Relaxed structures from a DFT study of these cases:
- MoOF4 adsorbed on a full inhibitor layer of acetic acid (bound by AcOH → C2H3O2* + ½ H2; 7.4 per nm²) on bare W(110)
- the reaction MoOF4 → MoOF3* + F* at a full inhibitor layer of acetic acid (bound by AcOH → C2H3O2* + ½ H2; 7.4 per nm²) on bare W(110)
- the reaction MoOF4 → MoF4* + O* at a full inhibitor layer of acetic acid (bound by AcOH → C2H3O2* + ½ H2; 7.4 per nm²) on bare W(110)
- the reaction [C2H3O2]* + MoOF4 → F* + [C2H3O2]MoOF3* at a full inhibitor layer of acetic acid (bound by AcOH → C2H3O2* + ½ H2; 7.4 per nm²) on bare W(110)
- MoOF4 adsorbed on a full inhibitor layer of acetic acid (bound by AcOH → C2H3O2* + ½ H2; 7.4 per nm²), less one molecule per cell, on bare W(110)
- the reaction MoOF4 → MoF4* + O* at a full inhibitor layer of acetic acid (bound by AcOH → C2H3O2* + ½ H2; 7.4 per nm²), less one molecule per cell, on bare W(110)

They can include metastable forms and reference structures, such as a clean host or a free molecule. Learned potentials proposed many of the starting structures, and made any amorphous part.

A slab (C20F4H30MoO21W84), relaxed in r2SCAN+rVV10 with the first 42 atoms held:
160
Lattice="12.9382 0 0 -5.9863 11.47 0 0 0 27.5" pbc="T T F"
W 3.862 0.273 6
W 11.586 0.819 6
W 6.373 1.365 6
W 1.159 1.912 6
W 8.883 2.458 6
W 3.669 3.004 6
W -1.545 3.55 6
W 6.179 4.096 6
W 0.965 4.643 6
W 8.69 5.189 6
W 3.476 5.735 6
W -1.738 6.281 6
W 5.986 6.827 6
W 0.772 7.374 6
W 8.497 7.92 6
W 3.283 8.466 6
W -1.931 9.012 6
W 5.793 9.558 6
W 0.579 10.104 6
W -4.635 10.651 6
W 3.09 11.197 6
W 0 0 8.235
W 7.724 0.546 8.235
W 2.51 1.092 8.235
W 10.235 1.639 8.235
W 5.021 2.185 8.235
W -0.193 2.731 8.235
W 7.531 3.277 8.235
W 2.317 3.823 8.235
W 10.042 4.37 8.235
W 4.828 4.916 8.235
W -0.386 5.462 8.235
W 7.338 6.008 8.235
W 2.124 6.554 8.235
W -3.09 7.101 8.235
W 4.635 7.647 8.235
W -0.579 8.193 8.235
W 7.145 8.739 8.235
W 1.931 9.285 8.235
W -3.283 9.832 8.235
W 4.441 10.378 8.235
W -0.772 10.924 8.235
W 8.876 2.465 10.448
W -1.931 9.017 10.444
W 3.86 0.274 10.459
W 11.577 0.824 10.495
W 6.383 1.361 10.481
W 1.15 1.912 10.474
W 3.673 2.998 10.451
W -1.555 3.558 10.461
W 6.179 4.084 10.455
W 0.972 4.638 10.46
W 8.681 5.201 10.452
W 3.479 5.724 10.455
W -1.729 6.29 10.454
W 5.978 6.828 10.459
W 0.769 7.364 10.468
W 8.497 7.926 10.456
W 3.277 8.458 10.46
W 5.793 9.575 10.488
W 0.585 10.105 10.461
W -4.636 10.658 10.479
W 3.103 11.197 10.491
W -0.151 2.783 12.64
W 10.028 4.413 12.626
W 7.347 5.991 12.644
W -0.73 10.898 12.635
W 7.767 0.509 12.716
W 2.547 1.079 12.661
W 10.118 1.754 12.74
W 5.056 2.189 12.683
W 7.527 3.284 12.662
W 2.334 3.823 12.693
W 4.817 4.889 12.664
W -0.412 5.485 12.678
W 2.115 6.52 12.661
W -3.12 7.16 12.656
W 4.659 7.61 12.656
W -0.613 8.189 12.673
W 7.145 8.745 12.65
W 1.936 9.211 12.651
W -3.269 9.843 12.672
W 4.44 10.301 12.737
W -5.913 11.441 12.788
O 11.176 0.402 13.813
O 2.68 0.873 14.72
O 0.037 2.841 14.716
O 7.331 3.228 14.731
O 2.106 3.666 14.749
O 4.896 5.119 14.719
O -0.471 5.723 14.748
O 7.547 6.131 14.714
O 2.122 6.719 14.734
O -3.38 7.085 14.717
O 4.738 7.335 14.729
O -0.709 7.936 14.734
O 7.167 8.838 14.727
O 1.888 8.925 14.706
O -3.132 10.12 14.742
O -0.555 10.955 14.708
O 7.528 0.141 14.777
O 5.29 2.343 14.76
O 10.213 2.276 14.803
O 10.054 4.445 14.751
F 4.484 9.898 14.819
O -5.718 11.048 14.853
Mo 9.678 0.278 15.349
C 6.289 2.859 15.349
C 1.083 3.205 15.335
C 4.844 6.23 15.328
C 8.536 6.64 15.316
C -0.674 6.825 15.34
C 2.034 7.837 15.332
C -3.16 11.243 15.33
C 10.2 3.399 15.42
C 7.115 9.914 15.395
C 0.473 11.212 15.382
F 11.209 0.498 16.481
F 8.722 1.415 16.564
F 3.071 10.489 16.637
C 6.256 3.032 16.832
C 1.098 3.089 16.824
C 4.892 6.199 16.82
C 8.498 6.693 16.809
C -0.916 6.806 16.814
C 2.122 7.864 16.82
C -3.05 11.304 16.817
C 10.417 3.45 16.889
C 6.918 9.8 16.871
C 0.371 11.088 16.861
H -1.876 6.325 16.988
H 5.962 9.296 17.03
H 3.575 0.671 17.093
H 0.436 2.283 17.137
H 6.818 3.927 17.096
H -1.845 4.276 17.103
H 5.766 5.64 17.139
H 7.491 6.925 17.146
H 3.064 8.337 17.093
H -0.019 10.093 17.081
H 1.948 0.031 17.234
H 5.606 0.328 17.203
H 10.823 2.508 17.243
H 2.116 2.923 17.171
H 5.229 3.102 17.185
H 4.015 5.664 17.191
H 8.776 5.715 17.209
H 2.062 6.858 17.224
H 4.917 7.202 17.234
H -3.741 7.438 17.181
H -0.951 7.817 17.212
H 1.342 8.497 17.236
H -2.664 10.371 17.221
H 6.767 2.193 17.302
H 0.733 4.025 17.257
H -0.151 6.223 17.326
H 7.711 9.194 17.306
H 6.863 10.777 17.335
H 9.465 3.623 17.393
H 1.313 11.256 17.362

A slab (C20F4H30MoO21W84, net moment 1.9 μB), relaxed in r2SCAN+rVV10 with the first 42 atoms held:
160
Lattice="12.9382 0 0 -5.9863 11.47 0 0 0 27.5" pbc="T T F"
W 3.862 0.273 6
W 11.586 0.819 6
W 6.373 1.365 6
W 1.159 1.912 6
W 8.883 2.458 6
W 3.669 3.004 6
W -1.545 3.55 6
W 6.179 4.096 6
W 0.965 4.643 6
W 8.69 5.189 6
W 3.476 5.735 6
W -1.738 6.281 6
W 5.986 6.827 6
W 0.772 7.374 6
W 8.497 7.92 6
W 3.283 8.466 6
W -1.931 9.012 6
W 5.793 9.558 6
W 0.579 10.104 6
W -4.635 10.651 6
W 3.09 11.197 6
W 0 0 8.235
W 7.724 0.546 8.235
W 2.51 1.092 8.235
W 10.235 1.639 8.235
W 5.021 2.185 8.235
W -0.193 2.731 8.235
W 7.531 3.277 8.235
W 2.317 3.823 8.235
W 10.042 4.37 8.235
W 4.828 4.916 8.235
W -0.386 5.462 8.235
W 7.338 6.008 8.235
W 2.124 6.554 8.235
W -3.09 7.101 8.235
W 4.635 7.647 8.235
W -0.579 8.193 8.235
W 7.145 8.739 8.235
W 1.931 9.285 8.235
W -3.283 9.832 8.235
W 4.441 10.378 8.235
W -0.772 10.924 8.235
W 8.88 2.468 10.444
W -1.931 9.017 10.447
W 3.861 0.274 10.462
W 11.584 0.829 10.486
W 6.381 1.363 10.475
W 1.152 1.914 10.475
W 3.672 2.999 10.454
W -1.554 3.556 10.461
W 6.179 4.086 10.456
W 0.971 4.638 10.461
W 8.681 5.201 10.451
W 3.479 5.723 10.458
W -1.733 6.289 10.458
W 5.98 6.83 10.461
W 0.768 7.365 10.468
W 8.497 7.928 10.459
W 3.276 8.455 10.454
W 5.795 9.576 10.491
W 0.582 10.103 10.459
W -4.634 10.66 10.483
W 3.105 11.194 10.483
W 10.027 4.394 12.632
W 7.349 5.992 12.643
W 1.942 9.226 12.647
W -0.721 10.901 12.649
W 7.76 0.514 12.657
W 2.549 1.079 12.666
W 10.15 1.726 12.717
W 5.049 2.194 12.687
W -0.152 2.786 12.652
W 7.53 3.277 12.657
W 2.323 3.827 12.697
W 4.818 4.898 12.671
W -0.417 5.486 12.678
W 2.115 6.524 12.656
W -3.119 7.154 12.658
W 4.663 7.62 12.654
W -0.607 8.192 12.674
W 7.147 8.75 12.663
W -3.257 9.845 12.674
W 4.426 10.32 12.699
W -5.926 11.445 12.794
O 11.169 0.387 13.831
O 2.695 0.876 14.729
O 0.014 2.844 14.72
O 7.338 3.206 14.729
O 10.035 4.386 14.732
O 4.889 5.141 14.725
O 7.546 6.124 14.716
O 2.119 6.725 14.726
O -3.374 7.065 14.723
O 4.737 7.358 14.727
O -0.712 7.937 14.732
O 7.179 8.849 14.742
O 1.879 8.932 14.717
O -3.089 10.125 14.748
O -0.424 10.983 14.716
O 7.681 0.164 14.82
O 5.284 2.354 14.759
O 2.085 3.665 14.757
O -0.486 5.722 14.751
F 4.277 9.944 14.82
O 10.036 2.207 14.886
O -5.707 11.06 14.857
C 6.29 2.851 15.348
C 1.06 3.206 15.343
C 4.837 6.254 15.33
C 8.536 6.63 15.32
C -0.682 6.826 15.341
C 2.021 7.836 15.333
C -3.111 11.249 15.335
C 10.111 3.363 15.445
C 7.149 9.929 15.407
C 0.616 11.194 15.387
Mo 9.837 0.262 15.706
F 11.447 0.713 16.646
C 6.277 3.015 16.831
C 1.064 3.087 16.83
C 4.882 6.232 16.822
C 8.489 6.691 16.812
C -0.925 6.814 16.814
C 2.091 7.849 16.82
C -2.92 11.313 16.814
C 10.327 3.502 16.91
C 6.999 9.829 16.889
C 0.551 10.938 16.852
H 3.846 0.574 17.033
F 8.826 1.29 16.964
H -1.902 6.369 16.987
H -0.146 10.118 17.012
H 0.449 2.237 17.125
H 6.728 3.974 17.08
H -2.055 4.419 17.081
H 5.78 5.711 17.145
H 7.485 6.949 17.137
H 2.991 8.387 17.113
H 6.028 9.372 17.094
F 3.548 10.403 17.061
H 2.085 2.99 17.195
H 5.262 2.958 17.219
H 4.031 5.661 17.196
H 8.738 5.71 17.222
H 2.092 6.836 17.212
H 4.868 7.238 17.231
H -3.739 7.423 17.187
H -0.929 7.826 17.213
H 1.258 8.413 17.232
H -2.652 10.34 17.217
H 2.146 0.197 17.28
H 6.913 2.251 17.279
H 10.858 2.641 17.302
H 0.622 3.991 17.258
H -0.181 6.206 17.328
H 7.778 9.188 17.298
H 1.528 10.732 17.274
H 7.01 10.809 17.349
H 6.129 0.348 17.351
H 9.363 3.553 17.418

A slab (C20F4H30MoO21W84), relaxed in r2SCAN+rVV10 with the first 42 atoms held:
160
Lattice="12.9382 0 0 -5.9863 11.47 0 0 0 27.5" pbc="T T F"
W 3.862 0.273 6
W 11.586 0.819 6
W 6.373 1.365 6
W 1.159 1.912 6
W 8.883 2.458 6
W 3.669 3.004 6
W -1.545 3.55 6
W 6.179 4.096 6
W 0.965 4.643 6
W 8.69 5.189 6
W 3.476 5.735 6
W -1.738 6.281 6
W 5.986 6.827 6
W 0.772 7.374 6
W 8.497 7.92 6
W 3.283 8.466 6
W -1.931 9.012 6
W 5.793 9.558 6
W 0.579 10.104 6
W -4.635 10.651 6
W 3.09 11.197 6
W 0 0 8.235
W 7.724 0.546 8.235
W 2.51 1.092 8.235
W 10.235 1.639 8.235
W 5.021 2.185 8.235
W -0.193 2.731 8.235
W 7.531 3.277 8.235
W 2.317 3.823 8.235
W 10.042 4.37 8.235
W 4.828 4.916 8.235
W -0.386 5.462 8.235
W 7.338 6.008 8.235
W 2.124 6.554 8.235
W -3.09 7.101 8.235
W 4.635 7.647 8.235
W -0.579 8.193 8.235
W 7.145 8.739 8.235
W 1.931 9.285 8.235
W -3.283 9.832 8.235
W 4.441 10.378 8.235
W -0.772 10.924 8.235
W 3.676 3.004 10.447
W 8.499 7.917 10.449
W -1.935 9.013 10.443
W 3.855 0.277 10.458
W 11.582 0.815 10.477
W 6.379 1.36 10.481
W 1.146 1.922 10.484
W 8.881 2.448 10.47
W -1.546 3.545 10.489
W 6.185 4.081 10.457
W 0.975 4.649 10.454
W 8.689 5.188 10.458
W 3.484 5.732 10.453
W -1.73 6.283 10.459
W 5.981 6.828 10.452
W 0.767 7.37 10.468
W 3.273 8.467 10.459
W 5.794 9.567 10.475
W 0.577 10.109 10.462
W -4.633 10.647 10.461
W 3.09 11.2 10.487
W 2.542 1.101 12.647
W 10.036 4.403 12.633
W 7.347 5.988 12.638
W -0.78 10.901 12.632
W 5.045 2.197 12.677
W -0.126 2.827 12.714
W 7.517 3.27 12.668
W 2.359 3.855 12.672
W 4.833 4.913 12.664
W -0.406 5.502 12.687
W 2.113 6.536 12.654
W -3.128 7.148 12.657
W 4.659 7.628 12.655
W -0.626 8.207 12.666
W 7.142 8.743 12.652
W 1.927 9.234 12.671
W -3.304 9.84 12.667
W 4.406 10.298 12.691
W -5.936 11.435 12.729
W 7.726 0.511 12.75
W 10.153 1.645 12.793
O 11.936 1.365 13.701
O 2.6 0.887 14.711
O 7.285 3.255 14.74
O 2.305 3.798 14.738
O 4.894 5.18 14.716
O -0.494 5.785 14.749
O 7.534 6.13 14.708
O 2.108 6.723 14.728
O -3.395 7.085 14.718
O 4.713 7.396 14.726
O -0.757 7.991 14.731
O 7.113 8.826 14.72
O 1.844 8.922 14.71
O -3.233 10.131 14.734
F 4.56 10.205 14.698
O -0.699 10.94 14.712
O 7.353 0.172 14.814
O 9.957 2.261 14.819
O 5.244 2.37 14.753
O 0.179 3.15 14.826
O 10.071 4.431 14.752
O 7.08 11.036 14.821
C 6.231 2.902 15.348
C 4.82 6.288 15.326
C 8.515 6.65 15.314
C -0.73 6.88 15.338
C 1.983 7.831 15.335
C -3.272 11.253 15.321
Mo 9.386 0.351 15.363
C 10.103 3.381 15.43
C 1.257 3.478 15.379
C 7.003 9.911 15.374
C 0.305 11.202 15.409
F 10.977 0.55 16.378
F 3.016 10.364 16.553
F 8.505 1.443 16.683
C 6.154 3.116 16.824
C 4.834 6.261 16.818
C 8.455 6.735 16.804
C -1.033 6.846 16.8
C 2.001 7.838 16.826
C 6.735 9.821 16.84
C -3.212 11.315 16.812
C 10.349 3.43 16.895
C 1.322 3.495 16.874
H -1.971 6.309 16.927
C 0.229 11.035 16.883
H 5.748 9.368 16.956
H 3.504 0.599 17.106
H 5.119 3.256 17.127
H 6.76 3.98 17.09
H -1.867 4.222 17.086
H 7.435 6.941 17.118
H -0.353 10.135 17.082
H 1.803 0.17 17.187
H 10.715 2.471 17.248
H 2.327 3.239 17.204
H 1.093 4.506 17.222
H 3.954 5.719 17.168
H 5.705 5.712 17.163
H 8.757 5.777 17.234
H 1.923 6.825 17.21
H 4.838 7.266 17.228
H -3.816 7.512 17.169
H -1.14 7.852 17.197
H 2.927 8.304 17.157
H 1.199 8.464 17.209
H -2.956 10.347 17.238
H 5.66 0.405 17.302
H 6.591 2.26 17.336
H 0.587 2.809 17.291
H -0.266 6.302 17.348
H 7.474 9.187 17.33
H 6.699 10.808 17.286
H 1.212 10.989 17.335
H 9.416 3.65 17.417

A slab (C20F4H30MoO21W84, net moment 2.2 μB), relaxed in r2SCAN+rVV10 with the first 42 atoms held:
160
Lattice="12.9382 0 0 -5.9863 11.47 0 0 0 27.5" pbc="T T F"
W 3.862 0.273 6
W 11.586 0.819 6
W 6.373 1.365 6
W 1.159 1.912 6
W 8.883 2.458 6
W 3.669 3.004 6
W -1.545 3.55 6
W 6.179 4.096 6
W 0.965 4.643 6
W 8.69 5.189 6
W 3.476 5.735 6
W -1.738 6.281 6
W 5.986 6.827 6
W 0.772 7.374 6
W 8.497 7.92 6
W 3.283 8.466 6
W -1.931 9.012 6
W 5.793 9.558 6
W 0.579 10.104 6
W -4.635 10.651 6
W 3.09 11.197 6
W 0 0 8.235
W 7.724 0.546 8.235
W 2.51 1.092 8.235
W 10.235 1.639 8.235
W 5.021 2.185 8.235
W -0.193 2.731 8.235
W 7.531 3.277 8.235
W 2.317 3.823 8.235
W 10.042 4.37 8.235
W 4.828 4.916 8.235
W -0.386 5.462 8.235
W 7.338 6.008 8.235
W 2.124 6.554 8.235
W -3.09 7.101 8.235
W 4.635 7.647 8.235
W -0.579 8.193 8.235
W 7.145 8.739 8.235
W 1.931 9.285 8.235
W -3.283 9.832 8.235
W 4.441 10.378 8.235
W -0.772 10.924 8.235
W 3.672 3.002 10.449
W 8.5 7.918 10.45
W -1.931 9.013 10.443
W 3.857 0.277 10.458
W 11.579 0.817 10.475
W 6.379 1.361 10.48
W 1.142 1.918 10.486
W 8.877 2.455 10.463
W -1.548 3.545 10.481
W 6.181 4.082 10.457
W 0.97 4.642 10.46
W 8.685 5.19 10.458
W 3.482 5.728 10.456
W -1.73 6.283 10.461
W 5.981 6.828 10.454
W 0.769 7.369 10.47
W 3.275 8.465 10.456
W 5.796 9.568 10.476
W 0.579 10.107 10.46
W -4.629 10.646 10.462
W 3.092 11.199 10.485
W 10.031 4.398 12.635
W 7.345 5.987 12.641
W -0.759 10.903 12.632
W 7.734 0.509 12.726
W 2.541 1.099 12.654
W 5.041 2.195 12.683
W -0.16 2.794 12.722
W 7.515 3.27 12.672
W 2.34 3.848 12.678
W 4.824 4.912 12.667
W -0.408 5.494 12.683
W 2.113 6.531 12.658
W -3.122 7.151 12.657
W 4.665 7.634 12.655
W -0.618 8.202 12.67
W 7.152 8.744 12.656
W 1.939 9.238 12.666
W -3.287 9.838 12.667
W 4.413 10.291 12.681
W -5.917 11.427 12.737
W 10.12 1.695 12.76
O 11.858 1.293 13.695
O 2.621 0.884 14.714
O 7.285 3.244 14.743
O 2.254 3.786 14.741
O 10.047 4.423 14.742
O 4.885 5.186 14.718
O -0.486 5.773 14.75
O 7.54 6.129 14.709
O 2.113 6.746 14.722
O -3.387 7.08 14.718
O 4.722 7.403 14.723
O -0.728 7.983 14.731
O 7.13 8.826 14.722
O 1.91 8.956 14.727
O -3.187 10.13 14.734
F 4.559 10.278 14.696
O -0.611 10.956 14.703
O 7.456 0.186 14.844
O 5.24 2.373 14.753
O 0.14 3.099 14.818
O 7.113 11.036 14.826
O 9.936 2.248 14.874
C 4.824 6.296 15.326
C 8.524 6.644 15.315
C -0.708 6.871 15.34
C 2.013 7.852 15.339
C -3.232 11.251 15.324
C 6.229 2.9 15.352
C 1.212 3.438 15.379
C 10.092 3.386 15.442
C 7.035 9.91 15.38
C 0.394 11.206 15.406
Mo 9.483 0.359 15.65
F 11.121 0.614 16.617
C 6.154 3.111 16.825
C 4.85 6.275 16.818
C 8.469 6.721 16.805
C -1.003 6.846 16.803
C 2.018 7.833 16.829
C 6.789 9.817 16.849
F 3.179 10.339 16.83
C -3.146 11.313 16.813
F 8.531 1.438 16.94
C 1.276 3.429 16.873
C 10.353 3.484 16.903
H -1.964 6.356 16.934
C 0.299 10.989 16.873
H 5.775 9.427 16.978
H -0.349 10.129 17.035
H 3.595 0.578 17.093
H 5.119 3.24 17.134
H 6.754 3.979 17.092
H -1.906 4.316 17.069
H 7.45 6.915 17.126
H 1.884 0.192 17.204
H 2.27 3.121 17.195
H 1.099 4.443 17.241
H 3.967 5.744 17.179
H 5.717 5.715 17.156
H 8.783 5.763 17.227
H 1.933 6.813 17.192
H 4.871 7.282 17.224
H -3.807 7.501 17.171
H -1.063 7.855 17.204
H 2.937 8.298 17.179
H 1.211 8.451 17.215
H -2.906 10.34 17.236
H 5.799 0.384 17.327
H 6.609 2.261 17.332
H 10.771 2.553 17.272
H 0.511 2.768 17.277
H -0.259 6.266 17.345
H 7.494 9.131 17.314
H 6.814 10.796 17.309
H 1.274 10.857 17.328
H 9.413 3.658 17.429
